Relaxed structures from a DFT study of a free-standing 1.76 nm thick (001) film of TaAs (I41md); 12 atomic layers, unlike faces with the top one Ta-terminated

They can include metastable forms, forms that only their symmetry keeps from distorting, and reference structures, such as a clean host or a free molecule. Many lattices were held, and may come from another functional.

A bulk crystal (TaAs), relaxed in r2SCAN with the lattice free:
{"group": "I4_1md", "cell": {"a": 3.445, "c": 11.719}, "sites": [["As", "4a", 0, 0, 0.5833], ["Ta", "4a", 0, 0, 0.0007]]}

A bulk crystal (TaAs), relaxed in PBEsol with the lattice free:
{"group": "I4_1md", "cell": {"a": 3.433, "c": 11.586}, "sites": [["As", "4a", 0, 0, 0.583], ["Ta", "4a", 0, 0, 0.001]]}

A bulk crystal (TaAs), relaxed in RPBE with the lattice free:
{"group": "I4_1md", "cell": {"a": 3.484, "c": 11.8}, "sites": [["As", "4a", 0, 0, 0.5831], ["Ta", "4a", 0, 0, 0.0009]]}

A film (6 As and 6 Ta atoms), relaxed in PBEsol:
12
Lattice="3.4446 0 0 0 3.4446 0 0 0 30.6" pbc="T T F"
As 1.722 0 7.532
Ta 0 1.722 8.544
As 1.722 1.722 10.49
Ta 0 0 11.458
As 0 1.722 13.398
Ta 1.722 0 14.351
As 0 0 16.294
Ta 1.722 1.722 17.241
As 1.722 0 19.183
Ta 0 1.722 20.129
As 1.722 1.722 22.111
Ta 0 0 22.867

A film (6 As and 6 Ta atoms), relaxed in r2SCAN:
12
Lattice="3.4446 0 0 0 3.4446 0 0 0 30.6" pbc="T T F"
As 1.722 0 7.402
Ta 0 1.722 8.45
As 1.722 1.722 10.414
Ta 0 0 11.408
As 0 1.722 13.367
Ta 1.722 0 14.345
As 0 0 16.307
Ta 1.722 1.722 17.281
As 1.722 0 19.238
Ta 0 1.722 20.215
As 1.722 1.722 22.212
Ta 0 0 22.962

A film (6 As and 6 Ta atoms, net moment 1.5 μB), relaxed in r2SCAN:
12
Lattice="3.4446 0 0 0 3.4446 0 0 0 30.6" pbc="T T F"
As 1.722 0 7.401
Ta 0 1.722 8.451
As 1.722 1.722 10.413
Ta 0 0 11.407
As 0 1.722 13.367
Ta 1.722 0 14.345
As 0 0 16.306
Ta 1.722 1.722 17.278
As 1.722 0 19.239
Ta 0 1.722 20.217
As 1.722 1.722 22.214
Ta 0 0 22.961
